Relaxed point defects in SnTiO3 (P4mm)

Each is one defect in a periodic cell, named by the atoms that it adds and removes. Nearby atoms may have rearranged, and its site needn't be the most stable one. Unless it was free, the lattice is the bulk crystal's, which may come from another functional.

O in place of one Sn atom (O37Sn11Ti12, charge -4), loosely relaxed in r2SCAN:
60
Lattice="7.6109 -3.8054 4.5785 3.8054 7.6109 -4.5785 -3.8054 7.6109 4.5785" pbc="T T T"
O 3.797 5.55 -3.041
Ti 5.691 5.728 -2.714
O 5.817 5.848 -0.979
O 1.876 5.745 -0.855
O 1.917 9.5 -0.91
O 1.955 1.886 -0.802
Sn 3.89 3.776 0.049
Sn 7.789 3.813 -0.009
Sn 0.081 7.648 0.04
Sn 4.071 7.748 -0.047
O 2.096 -0.06 1.345
O 3.881 1.886 1.274
O 2.075 3.797 1.328
O 0.009 5.69 1.337
O 3.876 5.789 1.306
O 1.89 7.654 1.327
O 5.755 7.653 1.339
O 7.636 1.849 1.363
O -0.029 2.045 1.391
O 7.632 5.784 1.356
O 3.906 9.527 1.388
O 0.013 9.552 1.445
O 2.057 11.413 1.408
O 5.663 3.827 1.527
O 9.396 3.805 1.519
Ti 1.856 1.827 1.722
Ti 1.959 5.699 1.783
Ti 5.745 1.862 1.917
Ti 9.56 5.683 1.942
Ti 5.752 5.777 1.928
Ti 1.955 9.556 1.911
Ti 9.563 1.944 2.001
Ti 5.761 9.746 2.109
O 5.673 11.39 3.124
O 1.846 1.774 3.451
O 1.971 5.695 3.497
O 2.019 9.478 3.637
O 5.763 1.754 3.655
O -1.818 5.704 3.716
O 5.781 5.899 3.665
O 5.591 -1.447 3.756
O 5.687 9.008 3.776
Sn 0.001 3.844 4.439
Sn 3.874 -0.069 4.481
Sn 7.415 -0.026 4.496
Sn 3.828 3.825 4.517
Sn 7.391 7.681 4.537
Sn 0.129 7.531 4.614
Sn 3.833 7.655 4.573
O 1.927 3.763 5.392
O 0.123 5.608 5.92
O 1.928 7.588 5.948
O 5.67 0.07 5.977
O 5.826 3.82 5.991
O 5.647 7.546 6.033
O 3.81 2.086 6.101
O 3.797 5.523 6.09
Ti 5.717 1.943 6.577
Ti 5.727 5.676 6.639
Ti 1.927 5.416 6.679

O in place of one Sn atom (O37Sn11Ti12, charge -1, atomic moments summing to 0.9 μB), loosely relaxed in r2SCAN:
60
Lattice="7.6109 -3.8054 4.5785 3.8054 7.6109 -4.5785 -3.8054 7.6109 4.5785" pbc="T T T"
O 3.796 5.573 -2.944
Ti 5.648 5.807 -2.677
O 1.974 2.108 -0.947
O 5.84 5.922 -0.933
O 2.009 5.328 -0.804
O 1.809 9.93 -0.823
Sn 8.101 3.727 -0.274
Sn 3.562 3.769 -0.215
Sn 3.97 7.503 -0.067
Sn 0.103 11.478 -0.023
Sn -0.056 3.659 0.111
O 9.738 3.763 0.992
O 7.685 1.935 1.158
O 5.775 3.817 1.221
O -0.023 5.707 1.225
O 7.723 5.699 1.214
O 1.753 7.595 1.189
O 3.797 9.386 1.189
O -0.024 9.522 1.231
O 5.812 7.565 1.281
O 1.954 11.437 1.335
O 1.988 0.041 1.398
O 3.869 1.899 1.388
O 1.936 3.774 1.357
O 3.861 5.788 1.375
O -0.047 2.036 1.661
Ti 5.718 9.522 1.698
Ti 5.799 2.042 1.832
Ti 5.846 5.577 1.826
Ti 1.935 5.718 1.829
Ti 1.948 9.481 1.77
Ti 1.846 1.847 2.003
Ti 9.518 2.086 2.065
Ti 9.471 5.411 2.097
O 8.616 3.775 3.026
O 5.48 9.59 3.431
O 5.545 -1.917 3.485
O 6.129 5.298 3.55
O 1.892 5.767 3.548
O 2.105 9.344 3.494
O 6.106 2.31 3.555
O 1.931 1.796 3.74
O -1.928 5.505 3.652
Sn 3.901 -0.205 4.409
Sn -0.177 3.86 4.356
Sn 3.841 7.799 4.408
Sn 3.804 3.829 4.528
Sn 7.441 3.792 4.619
Sn -0.023 7.703 4.611
O 1.861 3.813 5.811
O -0.004 5.777 5.794
O 1.992 7.659 5.845
O 5.67 0.022 5.901
O 3.838 2.044 5.928
O 5.808 3.816 5.885
O 3.827 5.589 5.91
O 5.637 7.648 5.944
Ti 1.888 5.725 6.327
Ti 5.661 1.838 6.487
Ti 5.669 5.832 6.466

Ti in place of one O atom (O35Sn12Ti13, charge +2, atomic moments summing to 1.7 μB), loosely relaxed in r2SCAN:
60
Lattice="7.6109 -3.8054 4.5785 3.8054 7.6109 -4.5785 -3.8054 7.6109 4.5785" pbc="T T T"
O 3.748 5.679 -2.99
Ti 4.092 7.632 -2.335
O 5.639 6.318 -1.388
O 1.675 9.727 -0.867
O 1.795 5.577 -0.796
O 1.885 1.878 -0.703
Sn 7.16 7.618 -0.482
Sn 7.953 3.787 -0.099
Sn 3.809 4.04 -0.072
Sn 3.819 11.226 -0.109
Sn 3.688 7.638 0.328
O 3.856 1.696 1.321
O 7.644 1.949 1.274
O 7.589 5.691 1.307
O 5.71 7.642 1.293
O 5.567 3.838 1.423
O 2.077 3.867 1.413
O -0.027 5.69 1.41
O 3.826 5.807 1.389
O 3.796 9.48 1.415
O 1.958 11.347 1.363
O -0.065 1.925 1.508
Ti 1.985 1.988 1.482
O 1.871 7.632 1.485
O -0.044 9.552 1.483
Ti 1.959 13.251 1.49
O 9.547 3.821 1.627
Ti 5.77 1.954 1.816
Ti 5.811 5.683 1.948
Ti 9.503 1.866 2.036
Ti 1.855 5.683 1.97
Ti 9.454 5.795 1.962
Ti 1.849 9.538 2.038
Ti 5.767 9.539 1.99
O 1.794 1.35 3.186
O 5.718 -2.098 3.562
O 5.957 1.889 3.566
O 1.869 5.737 3.704
O 5.923 5.716 3.689
O 5.707 9.752 3.709
O 1.864 9.444 3.768
O -1.977 5.716 3.867
Sn 7.319 0.218 4.448
Sn 0.367 7.61 4.382
Sn 7.57 3.741 4.548
Sn 7.573 7.326 4.493
Sn 3.909 3.774 4.571
Sn 3.905 7.586 4.584
O 1.822 3.737 5.827
O 5.784 3.779 5.909
O 3.841 5.577 5.876
O 0.043 5.8 5.86
O 2.049 7.575 5.868
O 5.721 0.088 6.045
O 3.811 2.028 6.045
O 5.572 7.529 6.085
Ti 1.919 5.643 6.414
Ti 5.661 1.871 6.639
Ti 5.681 5.678 6.647
Sn 4.191 3.839 8.643

Ti in place of one O atom (O35Sn12Ti13, charge +4), loosely relaxed in r2SCAN:
60
Lattice="7.6109 -3.8054 4.5785 3.8054 7.6109 -4.5785 -3.8054 7.6109 4.5785" pbc="T T T"
O 3.79 5.899 -3.132
Ti 4.07 7.638 -2.238
O 5.577 6.33 -1.43
O 2.019 5.6 -0.909
O 1.674 9.681 -0.947
O 1.901 1.857 -0.726
Sn 7.118 7.598 -0.497
Sn 3.688 4.165 -0.188
Sn 7.589 3.71 -0.095
Sn 3.879 11.218 -0.122
Sn 3.706 7.64 0.414
O -0.032 1.687 1.346
O 7.637 1.954 1.276
O 7.562 5.704 1.261
O 5.705 7.64 1.338
O 3.853 1.654 1.358
Ti 2.016 2 1.422
O 5.672 3.82 1.402
O 2.048 3.866 1.381
O 0.009 5.701 1.441
O 3.829 5.768 1.41
O -0.007 9.521 1.449
O 3.799 9.504 1.445
O 1.919 11.36 1.356
Ti 1.992 13.246 1.44
O 1.92 7.62 1.547
O 9.58 3.826 1.635
Ti 5.733 1.939 1.845
Ti 9.501 1.878 1.915
Ti 9.38 5.79 1.884
Ti 1.854 5.669 2.046
Ti 5.788 5.656 1.978
Ti 5.777 9.536 2.044
Ti 1.869 9.55 2.06
O 1.713 1.335 3.11
O 5.842 -2.112 3.553
O 5.922 1.869 3.594
O 5.956 5.662 3.714
O 1.888 5.669 3.781
O 1.927 9.507 3.791
O 5.689 9.797 3.762
O -1.858 5.695 3.902
Sn 7.3 0.272 4.424
Sn 7.616 7.31 4.435
Sn 0.315 7.618 4.384
Sn 3.941 3.738 4.635
Sn 7.566 3.782 4.597
Sn 3.906 7.557 4.578
O 1.855 3.732 5.851
O 3.879 5.575 5.93
O 0.056 5.823 5.905
O 2.075 7.575 5.87
O 5.806 0.052 6.033
O 5.786 3.778 6.017
O 5.665 7.561 6.038
O 3.836 2.026 6.184
Ti 1.938 5.667 6.38
Ti 5.707 1.872 6.713
Ti 5.739 5.692 6.653
Sn 3.637 3.984 8.622

Ti in place of one O atom (O35Sn12Ti13, charge +6), loosely relaxed in r2SCAN:
60
Lattice="7.6109 -3.8054 4.5785 3.8054 7.6109 -4.5785 -3.8054 7.6109 4.5785" pbc="T T T"
O 3.949 6.289 -3.476
Ti 3.777 7.679 -1.964
O 5.435 6.432 -1.494
O 2.349 8.998 -1.473
O 2.438 6.212 -1.428
O 2.059 1.888 -0.689
Sn 3.756 4.229 -0.181
Sn 7.455 3.807 -0.114
Sn -0.02 7.564 0.091
Sn 3.722 7.713 0.638
O 9.446 3.826 0.836
O 0.158 1.402 1.095
O 7.608 1.955 1.262
O 5.566 3.831 1.347
O 7.541 5.626 1.333
O 2.04 3.905 1.404
O 5.718 7.629 1.426
Ti 1.931 13.166 1.44
O 3.727 1.545 1.491
Ti 9.52 1.946 1.497
Ti 1.938 2.1 1.459
O 0.022 5.747 1.471
Ti 9.439 5.744 1.495
O 3.795 5.781 1.498
O 0.015 9.437 1.477
O 1.77 11.392 1.623
O 1.908 7.627 1.7
O 3.787 9.522 1.696
Ti 5.658 1.927 1.797
Ti 5.76 5.662 2.017
Ti 1.825 5.68 2.147
Ti 5.847 9.472 2.154
Ti 1.837 9.558 2.229
O 1.56 1.444 3.171
O 5.866 1.841 3.546
O 5.814 -1.676 3.731
O 5.894 5.708 3.762
O 1.786 5.541 3.881
O -1.795 5.643 3.922
O 5.873 9.276 3.891
Sn 3.209 0.104 3.972
O 1.697 9.478 3.962
Sn 7.256 0.312 4.27
Sn 7.456 7.238 4.433
Sn 0.268 7.616 4.425
Sn 0.25 3.67 4.562
Sn 3.845 7.465 4.594
Sn 3.928 3.752 4.746
O 2.007 7.565 5.898
O 5.932 0.013 5.997
O 3.875 5.69 6.01
O 0.011 5.771 6.025
O 5.844 7.584 5.976
O 1.894 3.748 6.059
O 5.763 3.767 6.055
O 3.863 1.912 6.177
Ti 1.905 5.732 6.551
Ti 5.732 1.812 6.727
Ti 5.759 5.671 6.706
Sn 3.625 3.873 8.594

Ti in place of one O atom (O35Sn12Ti13, charge -2), loosely relaxed in r2SCAN:
60
Lattice="7.6109 -3.8054 4.5785 3.8054 7.6109 -4.5785 -3.8054 7.6109 4.5785" pbc="T T T"
Ti 5.66 5.697 -2.676
O 2.185 5.881 -1.104
O 1.709 9.715 -0.979
O 5.334 5.785 -0.933
Sn 3.635 7.158 -0.359
Sn 7.796 3.765 -0.137
Sn 3.841 3.602 -0.024
Ti 4.948 9.483 0.041
O 0.113 5.666 1.139
O -0.009 9.593 1.22
O -0.02 1.88 1.264
O 1.898 3.831 1.331
O 9.526 3.893 1.331
O 3.755 5.845 1.326
O 5.756 7.731 1.271
O 1.849 11.433 1.303
O 0.042 13.411 1.274
O 1.977 -0.058 1.36
O 5.689 -0.038 1.422
O 7.581 1.927 1.422
O 7.588 5.67 1.381
O 1.773 7.623 1.358
O 3.792 1.885 1.455
O 5.57 3.823 1.467
Ti 9.552 1.904 1.675
Ti 9.413 5.812 1.848
O 3.793 9.488 1.795
Ti 1.884 5.72 1.908
Ti 5.734 5.751 1.854
Ti 1.784 1.893 2.01
Ti 5.725 1.924 1.98
Ti 1.99 9.514 1.965
Ti 5.987 9.439 2.245
O 5.739 -2.205 3.601
O -1.417 5.557 3.611
O 5.792 5.909 3.573
O -1.727 9.519 3.606
O 5.658 1.898 3.712
O 1.629 5.617 3.658
O 1.711 9.545 3.707
Sn 3.392 0.278 4.085
Sn 3.411 3.447 4.14
O 5.555 9.779 4.071
Sn -0.115 4.175 4.331
Sn 7.698 7.412 4.424
Sn 7.641 -0.015 4.524
Sn 7.608 3.852 4.533
Sn 3.803 7.537 4.64
Sn 0.007 7.717 4.587
O 5.901 0.025 5.907
O 1.979 3.632 5.9
O 0.017 5.58 5.944
O 5.686 7.626 5.913
O 5.961 3.79 6.029
O 3.826 5.779 6.029
Ti 5.798 1.906 6.426
Ti 1.95 5.595 6.459
Ti 5.723 5.656 6.46
O 4.011 1.925 6.652
Sn 3.78 3.881 9.084

Ti in place of one O atom (O35Sn12Ti13, charge +3, atomic moments summing to 0.9 μB), loosely relaxed in r2SCAN:
60
Lattice="7.6109 -3.8054 4.5785 3.8054 7.6109 -4.5785 -3.8054 7.6109 4.5785" pbc="T T T"
O 3.746 5.738 -3.01
Ti 4.015 7.645 -2.282
O 5.616 6.349 -1.428
O 1.663 9.744 -0.874
O 1.777 5.56 -0.762
O 1.848 1.8 -0.729
Sn 7.153 7.608 -0.493
Sn 7.886 3.764 -0.125
Sn 3.841 4.022 -0.055
Sn 3.854 11.228 -0.12
Sn 3.703 7.628 0.336
O 3.849 1.701 1.309
O 7.648 1.971 1.293
O 7.578 5.679 1.305
O 5.702 7.638 1.291
O 2.061 3.843 1.416
O 5.566 3.832 1.429
O -0.021 5.691 1.407
O 3.829 5.794 1.382
O 3.8 9.479 1.388
O 1.969 11.366 1.355
O -0.082 1.851 1.473
Ti 1.984 1.974 1.467
O 1.891 7.63 1.469
O -0.025 9.565 1.464
Ti 1.969 13.254 1.469
O 9.586 3.825 1.719
Ti 5.768 1.945 1.837
Ti 9.429 5.806 1.948
Ti 1.858 5.67 1.962
Ti 5.806 5.678 1.964
Ti 1.863 9.549 2.019
Ti 5.768 9.546 1.997
Ti 9.504 1.868 2.064
O 1.758 1.329 3.158
O 5.693 -2.107 3.57
O 5.951 1.874 3.585
O 1.884 5.741 3.697
O 5.928 5.726 3.704
O 5.655 9.758 3.712
O 1.903 9.455 3.751
O -1.974 5.766 3.861
Sn 7.335 0.22 4.424
Sn 0.398 7.604 4.36
Sn 7.58 7.335 4.457
Sn 7.588 3.745 4.558
Sn 3.91 3.782 4.595
Sn 3.912 7.607 4.586
O 1.819 3.742 5.828
O 3.852 5.568 5.917
O 0.041 5.817 5.852
O 2.057 7.582 5.874
O 5.737 0.081 6.039
O 5.775 3.789 5.962
O 3.819 2.038 6.088
O 5.594 7.543 6.089
Ti 1.923 5.649 6.429
Ti 5.683 1.862 6.628
Ti 5.713 5.705 6.623
Sn 4.185 3.813 8.635

Ti in place of one O atom (O35Sn12Ti13, charge +5, atomic moments summing to 0.8 μB), loosely relaxed in r2SCAN:
60
Lattice="7.6109 -3.8054 4.5785 3.8054 7.6109 -4.5785 -3.8054 7.6109 4.5785" pbc="T T T"
O 3.811 5.952 -3.213
Ti 4.075 7.647 -2.207
O 5.57 6.363 -1.512
O 1.668 9.691 -0.952
O 2.061 5.599 -0.927
O 1.964 1.891 -0.678
Sn 7.133 7.595 -0.549
Sn 3.736 4.178 -0.188
Sn 3.927 11.158 -0.151
Sn 7.493 3.713 -0.123
Sn 3.699 7.632 0.408
O -0.001 1.683 1.316
O 7.648 1.98 1.289
O 7.565 5.68 1.267
O 5.708 7.633 1.301
O 3.834 1.64 1.382
Ti 1.999 2.063 1.406
O 5.653 3.82 1.393
O 2.074 3.878 1.424
O 3.827 5.782 1.414
O 3.798 9.489 1.429
O 1.957 11.346 1.429
Ti 1.972 13.16 1.387
O 0.021 5.69 1.467
O 0.001 9.522 1.458
O 1.917 7.61 1.555
O 9.651 3.836 1.665
Ti 5.724 1.935 1.855
Ti 9.501 1.875 1.906
Ti 9.37 5.801 1.878
Ti 5.792 5.661 1.961
Ti 5.774 9.521 2.015
Ti 1.859 5.687 2.077
Ti 1.869 9.521 2.072
O 1.714 1.342 3.097
O 5.775 -2.134 3.536
O 5.914 1.877 3.601
O 5.981 5.679 3.703
O 5.678 9.846 3.739
O 1.897 5.703 3.817
O 1.939 9.485 3.809
O -1.844 5.706 3.928
Sn 7.269 0.279 4.424
Sn 7.529 7.27 4.405
Sn 0.338 7.631 4.39
Sn 3.951 3.741 4.648
Sn 7.57 3.761 4.609
Sn 3.913 7.551 4.608
O 1.867 3.721 5.833
O 0.033 5.832 5.893
O 2.076 7.582 5.885
O 5.807 0.059 6.041
O 3.885 5.578 5.961
O 5.697 7.554 6.047
O 5.797 3.777 6.05
O 3.837 2.029 6.206
Ti 1.91 5.67 6.365
Ti 5.704 1.869 6.727
Ti 5.74 5.686 6.696
Sn 3.492 3.935 8.594

Ti in place of one O atom (O35Sn12Ti13, charge -1, atomic moments summing to 0.7 μB), loosely relaxed in r2SCAN:
60
Lattice="7.6109 -3.8054 4.5785 3.8054 7.6109 -4.5785 -3.8054 7.6109 4.5785" pbc="T T T"
Ti 5.648 5.715 -2.663
O 2.171 5.875 -1.098
O 1.695 9.726 -0.993
O 5.34 5.804 -0.924
Sn 3.606 7.154 -0.342
Sn 7.774 3.755 -0.137
Sn 3.851 3.6 -0.044
Ti 4.969 9.47 0.079
O 0.116 5.65 1.15
O -0.003 9.59 1.209
O -0.024 1.895 1.259
O 9.511 3.899 1.329
O 7.582 5.709 1.339
O 3.756 5.84 1.334
O 1.78 7.612 1.34
O 5.767 7.742 1.286
O 1.853 11.443 1.292
O 0.035 13.42 1.289
O 1.972 -0.027 1.399
O 5.689 -0.038 1.419
O 3.799 1.885 1.427
O 7.57 1.928 1.429
O 1.905 3.808 1.359
O 5.58 3.82 1.459
Ti 9.54 1.901 1.678
O 3.782 9.494 1.749
Ti 5.732 5.75 1.848
Ti 9.408 5.815 1.838
Ti 1.885 5.706 1.924
Ti 1.972 9.509 1.947
Ti 1.797 1.894 1.95
Ti 5.715 1.923 1.974
Ti 6.023 9.438 2.277
O 5.745 -2.177 3.598
O -1.427 5.556 3.631
O 5.799 5.883 3.568
O -1.73 9.519 3.593
O 5.581 1.894 3.719
O 1.636 5.603 3.667
O 1.705 9.541 3.689
O 5.544 9.771 4.082
Sn 3.502 0.281 4.175
Sn 3.495 3.419 4.212
Sn -0.142 4.16 4.374
Sn 7.688 7.419 4.418
Sn 7.638 -0.019 4.511
Sn 7.617 3.853 4.513
Sn 3.798 7.541 4.628
Sn 0.017 7.714 4.575
O 5.863 0.036 5.872
O 1.984 3.619 5.914
O 5.681 7.624 5.91
O 5.958 3.786 6.004
O 0.009 5.587 5.957
O 3.824 5.755 5.999
Ti 5.835 1.91 6.446
Ti 5.723 5.659 6.449
Ti 1.951 5.594 6.452
O 4.033 1.948 6.614
Sn 3.746 3.883 9.083

Ti in place of one Sn atom (O36Sn11Ti13, charge +2), loosely relaxed in r2SCAN:
60
Lattice="7.6109 -3.8054 4.5785 3.8054 7.6109 -4.5785 -3.8054 7.6109 4.5785" pbc="T T T"
Ti 3.586 7.389 -4.059
O 3.734 5.736 -3.139
Ti 5.735 5.639 -2.658
O 5.773 5.584 -0.926
O 1.902 9.613 -0.942
O 1.791 5.59 -0.777
Sn 3.807 11.342 -0.067
Sn 3.77 3.807 -0.042
Sn 7.453 3.796 -0.032
Sn 3.917 7.726 0.021
O 1.699 -0.103 1.221
O -0.094 1.693 1.209
O 3.725 1.757 1.331
O 5.64 3.757 1.308
O 3.798 5.662 1.309
O 1.915 7.619 1.341
O -0.015 9.48 1.329
O 1.841 11.403 1.304
O 1.822 3.746 1.375
O 7.589 5.599 1.364
O -0.029 5.725 1.368
O 3.849 9.569 1.402
O 7.578 1.928 1.454
O 9.578 3.723 1.465
O 5.712 7.655 1.462
Ti 1.841 1.859 1.825
Ti 5.649 1.846 1.901
Ti 1.911 5.709 1.864
Ti 5.679 5.723 1.906
Ti 9.455 5.732 1.904
Ti 1.915 9.487 1.93
Ti 5.885 9.702 2.037
Ti 9.377 1.775 2.072
O 5.711 -1.942 3.623
O 1.771 1.763 3.55
O 5.63 1.798 3.631
O 5.601 5.631 3.635
O -1.973 5.765 3.628
O 2.088 5.845 3.592
O 6.501 10.313 3.646
O -1.968 9.34 3.662
O 1.904 9.503 3.654
Sn 3.892 3.889 4.416
Sn -0.155 7.572 4.441
Sn 7.558 -0.001 4.493
Sn 3.781 0.067 4.5
Sn 7.625 3.775 4.547
Sn 3.663 7.502 4.483
Sn 7.593 7.488 4.572
O 3.78 1.89 5.841
O 1.903 3.799 5.843
O 3.799 5.69 5.848
O 5.69 -0.021 5.924
O 5.671 3.79 5.861
O -0.033 5.719 5.932
O 1.949 7.576 5.886
O 5.728 7.577 6.053
Ti 5.697 1.912 6.49
Ti 1.886 5.704 6.491
Ti 5.673 5.663 6.521

Ti in place of one Sn atom (O36Sn11Ti13, charge +1, atomic moments summing to 0.9 μB), loosely relaxed in r2SCAN:
60
Lattice="7.6109 -3.8054 4.5785 3.8054 7.6109 -4.5785 -3.8054 7.6109 4.5785" pbc="T T T"
Ti 3.612 7.387 -4.205
O 3.753 5.675 -3.123
Ti 5.694 5.657 -2.641
O 5.745 5.603 -0.912
O 1.944 9.552 -0.929
O 1.787 5.628 -0.786
Sn 3.791 3.795 -0.035
Sn 7.508 3.808 -0.008
Sn 3.917 7.726 -0.003
Sn 3.786 11.357 -0.047
O -0.059 1.754 1.249
O 1.764 -0.076 1.274
O 3.744 1.799 1.325
O 5.651 3.766 1.319
O 3.804 5.662 1.31
O 1.916 7.618 1.335
O -0.019 9.48 1.339
O 1.863 11.395 1.309
O 7.583 1.92 1.439
O 1.843 3.762 1.37
O 7.593 5.624 1.359
O -0.032 5.723 1.383
O 5.713 7.652 1.448
O 3.845 9.56 1.385
O 9.532 3.738 1.467
Ti 1.829 1.852 1.852
Ti 5.666 1.851 1.903
Ti 1.918 5.714 1.862
Ti 5.687 5.724 1.901
Ti 9.491 5.686 1.921
Ti 1.908 9.489 1.923
Ti 5.852 9.659 1.982
Ti 9.416 1.828 2.06
O 5.76 -2.028 3.618
O 1.773 1.783 3.583
O 5.632 1.807 3.634
O 5.611 5.639 3.628
O 2.089 5.833 3.591
O -2.075 5.861 3.625
O -1.975 9.334 3.646
O 1.897 9.488 3.644
O 6.343 10.137 3.63
Sn 3.882 3.893 4.412
Sn 3.827 0.045 4.519
Sn 7.581 -0.007 4.531
Sn 3.651 7.508 4.494
Sn -0.182 7.592 4.475
Sn 7.631 3.786 4.551
Sn 7.576 7.549 4.605
O 3.786 1.889 5.819
O 1.904 3.797 5.819
O 3.792 5.689 5.841
O 5.681 -0.018 5.937
O 5.662 3.793 5.851
O -0.031 5.695 5.935
O 1.945 7.572 5.908
O 5.712 7.583 6.028
Ti 5.681 1.926 6.488
Ti 1.879 5.683 6.483
Ti 5.672 5.678 6.507

Sn in place of one O atom (O35Sn13Ti12, charge +2), loosely relaxed in r2SCAN:
60
Lattice="7.6109 -3.8054 4.5785 3.8054 7.6109 -4.5785 -3.8054 7.6109 4.5785" pbc="T T T"
Ti 5.683 5.798 -2.747
O 5.558 5.783 -0.999
O 2.21 5.996 -1.004
O 2.119 9.426 -0.99
O 1.785 1.888 -0.913
Sn 4.026 4.083 -0.207
Sn 3.53 7.536 -0.063
Sn 7.591 3.824 -0.004
Sn 3.613 11.515 0.028
Sn 7.544 7.575 0.199
O -0.08 1.951 1.097
Ti 2.001 1.969 1.077
O 1.847 -0.032 1.185
O 1.94 3.865 1.214
O 0.006 13.28 1.249
O 3.829 1.855 1.296
O 5.669 3.845 1.322
O 9.538 3.816 1.259
O -0.038 5.715 1.311
O 3.811 5.782 1.293
O 1.885 7.593 1.313
O 7.607 1.936 1.385
O 7.597 5.688 1.39
O -0.021 9.477 1.372
O 1.909 11.393 1.358
O 5.825 7.575 1.733
O 3.761 9.478 1.687
Ti 9.534 1.944 1.837
Ti 5.667 1.92 1.874
Ti 1.846 5.645 1.878
Ti 9.576 5.695 1.853
Ti 1.896 9.498 2.012
Ti 5.676 5.72 2.066
Ti 5.626 9.489 2.131
O 5.652 1.862 3.609
O 1.762 5.639 3.618
O 5.585 -1.639 3.73
Sn 1.728 1.847 3.711
O -1.653 5.409 3.749
O 1.83 9.453 3.747
O 5.606 5.547 3.798
O 5.708 9.481 3.914
Sn 7.356 0.079 4.369
Sn 0.263 7.485 4.398
Sn 7.516 11.357 4.424
Sn 7.511 3.828 4.547
Sn 3.836 7.626 4.569
Sn 7.571 7.587 4.552
Sn 3.777 3.782 4.796
O 5.675 0.028 5.894
O 0.015 5.676 5.896
O 1.911 7.591 5.881
O 5.689 3.786 5.978
O 3.792 5.698 5.966
O 5.706 7.606 5.976
O 3.853 1.91 6.219
O 1.967 3.824 6.299
Ti 5.706 5.722 6.496
Ti 5.718 1.88 6.598
Ti 1.88 5.705 6.587

Sn in place of one O atom (O35Sn13Ti12, charge +4), loosely relaxed in r2SCAN:
60
Lattice="7.6109 -3.8054 4.5785 3.8054 7.6109 -4.5785 -3.8054 7.6109 4.5785" pbc="T T T"
Ti 5.637 5.842 -2.631
O 2.188 9.541 -1.09
Sn 4.487 9.537 -1.099
O 5.399 5.791 -0.879
O 2.172 5.856 -0.931
O 1.934 1.891 -0.836
Sn 4.124 3.905 -0.159
Sn 7.636 3.766 -0.032
Sn 7.488 7.659 0.049
Sn 0.023 11.375 -0.004
Sn 3.596 7.17 0.051
Ti 2.042 1.93 1.043
O -0.013 1.928 1.289
O 3.871 1.856 1.346
O 9.524 3.796 1.273
O -0.03 5.687 1.313
O -0.012 13.311 1.279
O 1.789 0.028 1.352
O 7.639 1.9 1.381
O 1.89 3.782 1.385
O 5.734 3.806 1.357
O 3.796 5.64 1.412
O 7.591 5.727 1.353
O 1.919 7.535 1.381
O 0.024 9.489 1.364
O 1.911 11.47 1.391
O 5.718 7.603 1.519
O 3.825 9.516 1.474
Ti 9.495 5.735 1.755
Ti 5.733 1.905 1.942
Ti 9.537 1.912 1.9
Ti 1.98 9.492 1.927
Ti 1.814 5.583 1.957
Ti 5.74 5.717 2.038
Ti 5.65 9.514 2.084
O 5.775 1.852 3.679
O -1.681 5.538 3.686
O 1.64 5.636 3.714
O 1.907 9.45 3.67
O 5.748 -1.825 3.771
O 5.742 5.622 3.766
O 5.651 9.511 3.83
Sn 7.373 0.178 4.376
Sn 0.371 7.587 4.402
Sn 7.492 11.301 4.45
Sn 7.56 3.846 4.555
Sn 3.907 7.608 4.578
Sn 3.755 3.806 4.659
Sn -0.174 4.256 4.653
O 5.667 0.049 5.821
O 1.969 7.591 5.931
O 3.778 1.919 6.035
O 5.723 3.796 5.954
O 3.848 5.674 5.993
O -0.014 5.786 6.028
O 5.745 7.583 5.98
O 1.906 3.833 6.093
Ti 5.695 1.9 6.519
Ti 5.74 5.697 6.521
Ti 1.942 5.702 6.615

Sn in place of one O atom (O35Sn13Ti12, charge -2), loosely relaxed in r2SCAN:
60
Lattice="7.6109 -3.8054 4.5785 3.8054 7.6109 -4.5785 -3.8054 7.6109 4.5785" pbc="T T T"
Ti 5.649 5.194 -2.273
O 1.799 2.113 -1.073
O 1.905 5.693 -0.897
O 2.036 9.426 -0.948
O 5.776 5.481 -0.513
Sn 7.609 7.502 -0.064
Sn 3.859 7.758 -0.136
Sn 3.624 11.454 -0.062
Sn 7.461 3.73 -0.01
Sn 3.725 3.902 0.098
Sn 1.959 -0.098 1.078
O 2 7.595 1.23
O 1.855 11.175 1.23
O 1.822 3.995 1.334
O 0 5.878 1.304
O 5.714 7.578 1.326
O -0.047 9.479 1.297
O 7.634 1.837 1.37
O 9.795 3.758 1.359
O 7.694 5.756 1.434
O 3.785 9.461 1.419
O 0.057 2.143 1.486
O 5.871 3.797 1.49
O 3.794 5.626 1.512
O 3.785 2.229 1.646
O 0.004 12.929 1.639
Ti 5.707 9.518 1.771
Ti 5.743 5.722 1.911
Ti 9.617 5.673 1.901
Ti 1.862 5.811 1.932
Ti 5.663 1.923 1.99
Ti 9.574 1.895 1.957
Ti 1.859 9.391 2.048
Ti 1.905 2.265 2.273
O 5.823 -1.74 3.549
O -1.816 5.461 3.48
O 5.897 9.517 3.548
O 5.76 1.894 3.719
O 1.553 5.844 3.704
O 5.712 5.755 3.656
O 2.122 9.926 3.733
O 1.785 1.875 4.007
Sn 0.376 7.746 4.005
Sn 7.642 -0.1 4.456
Sn 7.575 3.817 4.473
Sn 7.604 7.568 4.513
Sn 3.882 7.678 4.513
Sn 3.783 3.82 4.557
O 5.721 -0.022 5.811
O 3.82 1.859 5.814
O 3.723 5.823 5.771
O 5.649 7.612 5.771
O 1.704 7.679 5.792
O 2.046 3.822 5.943
O 5.586 3.829 5.879
O -0.069 5.304 6.226
Ti 5.71 1.829 6.343
Ti 5.64 5.741 6.376
Ti 1.78 5.764 6.401
Sn 3.412 3.775 8.641
